Relaxed crystal structures

SrZnOS (P63mc), relaxed in r2SCAN:
{"group": "P6_3mc", "cell": {"a": 3.911, "c": 11.575}, "sites": [["Sr", "2b", "1/3", "2/3", 0], ["Zn", "2a", 0, 0, 0.2307], ["O", "2a", 0, 0, 0.0678], ["S", "2b", "1/3", "2/3", 0.3038]]}

SrCdOS (P63mc), relaxed in r2SCAN:
{"group": "P6_3mc", "cell": {"a": 4.03, "c": 12.287}, "sites": [["Sr", "2b", "1/3", "2/3", 0], ["Cd", "2a", 0, 0, 0.2336], ["O", "2a", 0, 0, 0.0612], ["S", "2b", "1/3", "2/3", 0.3217]]}

LaCuOS (P4/nmm), relaxed in r2SCAN:
{"group": "P4/nmm", "origin": 2, "cell": {"a": 3.98, "c": 8.536}, "sites": [["La", "2c", 0.25, 0.25, 0.1485], ["Cu", "2b", 0.75, 0.25, 0.5], ["O", "2a", 0.75, 0.25, 0], ["S", "2c", 0.25, 0.25, 0.6581]]}

LaAgOS (P4/nmm), relaxed in r2SCAN:
{"group": "P4/nmm", "origin": 2, "cell": {"a": 4.067, "c": 9.106}, "sites": [["La", "2c", 0.25, 0.25, 0.1354], ["Ag", "2b", 0.75, 0.25, 0.5], ["O", "2a", 0.75, 0.25, 0], ["S", "2c", 0.25, 0.25, 0.692]]}

KInOS (I212121), relaxed in r2SCAN:
{"group": "I2_12_12_1", "cell": {"a": 6.694, "b": 6.263, "c": 8.889}, "sites": [["K", "4c", 0, 0.25, 0.6912], ["In", "4c", 0, 0.25, 0.1519], ["O", "4a", 0.1529, 0, 0.25], ["S", "4b", 0.25, 0.4463, 0]]}

BaZnOS (P63mc), relaxed in r2SCAN:
{"group": "P6_3mc", "cell": {"a": 4.056, "c": 12.051}, "sites": [["Ba", "2b", "1/3", "2/3", 0], ["Zn", "2a", 0, 0, 0.2305], ["O", "2a", 0, 0, 0.0741], ["S", "2b", "1/3", "2/3", 0.2947]]}

BaCdOS (Cmcm), relaxed in r2SCAN:
{"group": "Cmcm", "cell": {"a": 4.138, "b": 13.331, "c": 6.317}, "sites": [["Ba", "4c", 0, 0.4008, 0.25], ["Cd", "4c", 0, 0.1142, 0.25], ["O", "4a", 0, 0, 0], ["S", "4c", 0, 0.7145, 0.25]]}
